Relaxed structures: I41/amd Sn(110) on P63/mmc Hf2S(0001)

6 cells of Sn(110) on 8 of Hf2S(0001), with [1-1-5] along [5-4-10]; the film is strained by +1.6% and −2.1% in the plane and +0.2% along its normal. The learned potential PET-MAD placed the film on the substrate, for up to three pairs of terminations. DFT then relaxed up to 6 Å on each side of the interface, with the rest of the substrate held and the rest of the film rigid, and the same atoms of each slab alone.

The interface (Hf32S16Sn36), relaxed in r2SCAN+rVV10:
84
Lattice="-1.6829 8.7445 0 -8.4144 -2.9148 0 0 0 35.84" pbc="T T F"
S -6.734 -0.004 6.66
S -3.368 -0.004 6.66
S -8.416 2.911 6.66
S -5.051 2.911 6.66
S -1.685 2.911 6.66
S -6.734 5.826 6.66
S -3.368 5.826 6.66
S -1.685 8.741 6.66
Hf -8.414 -0.974 8.194
Hf -5.048 -0.974 8.194
Hf -6.731 1.941 8.194
Hf -3.365 1.94 8.194
Hf -8.414 4.855 8.194
Hf -5.048 4.855 8.194
Hf -1.682 4.855 8.194
Hf -3.365 7.77 8.194
Hf -6.732 -1.944 10.604
Hf -8.415 0.971 10.604
Hf -5.049 0.971 10.604
Hf -1.683 0.971 10.604
Hf -6.732 3.886 10.604
Hf -3.366 3.886 10.604
Hf -5.049 6.801 10.604
Hf -1.683 6.801 10.604
S -8.404 -2.892 12.34
S -1.685 2.917 12.347
S -3.38 5.826 12.343
S -6.724 -0.007 12.382
S -3.388 -0.008 12.364
S -8.398 2.908 12.362
S -5.066 2.902 12.384
S -6.733 5.811 12.383
Hf -1.688 6.841 14.04
Hf -8.422 0.962 14.12
Hf -1.703 0.971 14.074
Hf -3.378 3.893 14.094
Hf -5.054 6.782 14.131
Hf -6.721 -1.958 14.151
Hf -5.059 0.955 14.175
Hf -6.756 3.855 14.19
Hf -1.718 4.986 16.34
Hf -8.475 -1.032 16.43
Hf -3.349 7.775 16.393
Hf -3.316 1.985 16.456
Hf -8.528 4.816 16.503
Hf -5.02 4.845 16.504
Hf -5.001 -1.026 16.55
Hf -6.771 1.841 16.57
Sn -1.442 3.348 18.674
Sn -2.852 0.309 18.845
Sn -2.113 6.538 18.836
Sn -6.961 -0.633 18.936
Sn -4.862 2.891 18.857
Sn -6.731 5.596 18.881
Sn -4.128 5.228 20.73
Sn -0.24 0.473 20.812
Sn -6.43 1.505 20.885
Sn -8.28 3.956 20.887
Sn -4.271 -1.036 21.024
Sn -2.048 3.009 21.444
Sn -6.294 -2.166 22.972
Sn -4.158 1.724 22.973
Sn -2.009 -0.69 23.076
Sn -8.083 0.249 23.143
Sn -5.894 4.267 23.067
Sn -1.748 5.67 23.057
Sn -5.247 -0.074 25.131
Sn -1.04 1.383 25.131
Sn -7.21 2.355 25.131
Sn -3.003 3.812 25.131
Sn -9.174 4.784 25.131
Sn -4.966 6.241 25.131
Sn -7.345 -0.811 27.27
Sn -3.138 0.646 27.27
Sn -5.102 3.075 27.27
Sn -0.894 4.532 27.27
Sn -7.065 5.504 27.27
Sn -2.858 6.961 27.27
Sn -4.257 -1.296 29.237
Sn -0.05 0.161 29.237
Sn -6.221 1.133 29.237
Sn -2.013 2.59 29.237
Sn -8.184 3.562 29.237
Sn -3.977 5.019 29.237

The strained slab of I41/amd Sn(110) alone (Sn36), relaxed in r2SCAN+rVV10:
36
Lattice="-1.6829 8.7445 0 -8.4144 -2.9148 0 0 0 24" pbc="T T F"
Sn -8.148 -0.465 6.794
Sn -3.94 0.992 6.795
Sn -5.903 3.421 6.792
Sn -1.696 4.878 6.794
Sn -7.867 5.85 6.794
Sn -3.66 7.307 6.792
Sn -4.554 -1.311 8.725
Sn -0.348 0.146 8.724
Sn -6.517 1.118 8.724
Sn -2.31 2.576 8.726
Sn -8.481 3.547 8.724
Sn -4.274 5.005 8.723
Sn -6.893 -1.762 10.94
Sn -2.685 -0.305 10.94
Sn -8.855 0.667 10.94
Sn -4.649 2.124 10.94
Sn -6.612 4.554 10.94
Sn -2.405 6.011 10.94
Sn -5.459 -0.033 13.02
Sn -1.252 1.424 13.02
Sn -7.423 2.396 13.02
Sn -3.216 3.853 13.02
Sn -9.386 4.825 13.02
Sn -5.179 6.282 13.02
Sn -7.558 -0.77 15.159
Sn -3.351 0.687 15.159
Sn -5.314 3.116 15.159
Sn -1.107 4.573 15.159
Sn -7.277 5.545 15.159
Sn -3.07 7.003 15.159
Sn -4.47 -1.255 17.127
Sn -0.263 0.202 17.127
Sn -6.433 1.174 17.127
Sn -2.226 2.631 17.127
Sn -8.396 3.603 17.127
Sn -4.189 5.061 17.127
